Relaxed point defects in Gd4VO4Se4 (C2/m)

Each is one defect in a periodic cell, named by the atoms that it adds and removes. Nearby atoms may have rearranged, and its site needn't be the most stable one. Unless it was free, the lattice is the bulk crystal's, which may come from another functional.

One V vacancy (Gd24O24Se24V5, net moment 1 μB), relaxed in r2SCAN:
77
Lattice="3.4248 5.6614 8.435 -3.4248 5.6614 -8.435 -22.7594 0 -16.8743" pbc="T T T"
Gd -24.257 5.661 -22.645
O -23.824 5.661 -20.343
Gd -21.715 5.661 -19.645
O -22.598 3.737 -18.67
O -22.598 7.585 -18.67
Se -20.882 2.048 -16.727
Se -21.128 5.661 -16.739
Se -20.882 9.275 -16.727
O -14.983 5.661 -15.054
Gd -20.676 3.779 -14.144
Gd -15.919 3.77 -14.1
Gd -12.725 5.661 -14.144
Gd -20.676 7.544 -14.144
Gd -15.919 7.553 -14.1
Se -18.304 5.661 -13.919
Se -18.302 1.873 -13.815
Se -18.302 9.45 -13.815
O -13.758 3.769 -13.43
O -13.758 7.554 -13.43
O -20.387 3.741 -11.906
O -12.428 5.661 -11.883
O -20.387 7.581 -11.906
Se -15.818 5.661 -11.585
Se -15.84 1.873 -11.53
Se -15.84 9.449 -11.53
Gd -18.253 3.845 -11.214
Gd -13.463 3.774 -11.165
Gd -10.262 5.661 -11.225
Gd -18.253 7.478 -11.214
Gd -13.463 7.549 -11.165
O -19.104 5.661 -10.498
O -11.202 3.781 -10.258
O -11.202 7.542 -10.258
Se -13.189 1.892 -8.583
Se -13.202 5.661 -8.578
Se -13.189 9.431 -8.583
V -11.38 0 -8.437
V -11.38 3.783 -8.437
V -11.38 7.54 -8.437
Se -9.57 1.892 -8.291
Se -9.557 5.661 -8.296
Se -9.57 9.431 -8.291
O -11.558 3.781 -6.617
O -11.558 7.542 -6.617
O -3.655 5.661 -6.376
Gd -9.297 3.774 -5.709
Gd -4.507 3.845 -5.66
Gd -9.297 7.549 -5.709
Gd -4.507 7.478 -5.66
Gd -12.497 5.661 -5.649
Se -6.919 1.873 -5.345
Se -6.941 5.661 -5.289
Se -6.919 9.449 -5.345
O -2.373 3.741 -4.969
O -10.331 5.661 -4.992
O -2.373 7.581 -4.969
O -9.001 3.769 -3.444
O -9.001 7.554 -3.444
Se -4.457 1.873 -3.06
Se -4.457 9.45 -3.06
Se -4.456 5.661 -2.955
Gd -6.841 3.77 -2.774
Gd -6.841 7.553 -2.774
Gd -2.083 3.779 -2.731
Gd -10.035 5.661 -2.73
Gd -2.083 7.544 -2.731
O -7.777 5.661 -1.821
Se -1.877 2.048 -0.147
Se -1.631 5.661 -0.136
Se -1.877 9.275 -0.147
V 0 3.439 0
V 0 7.884 0
O -0.161 3.737 1.796
O -0.161 7.585 1.796
Gd -1.044 5.661 2.77
O 1.064 5.661 3.468
Gd 1.498 5.661 5.771
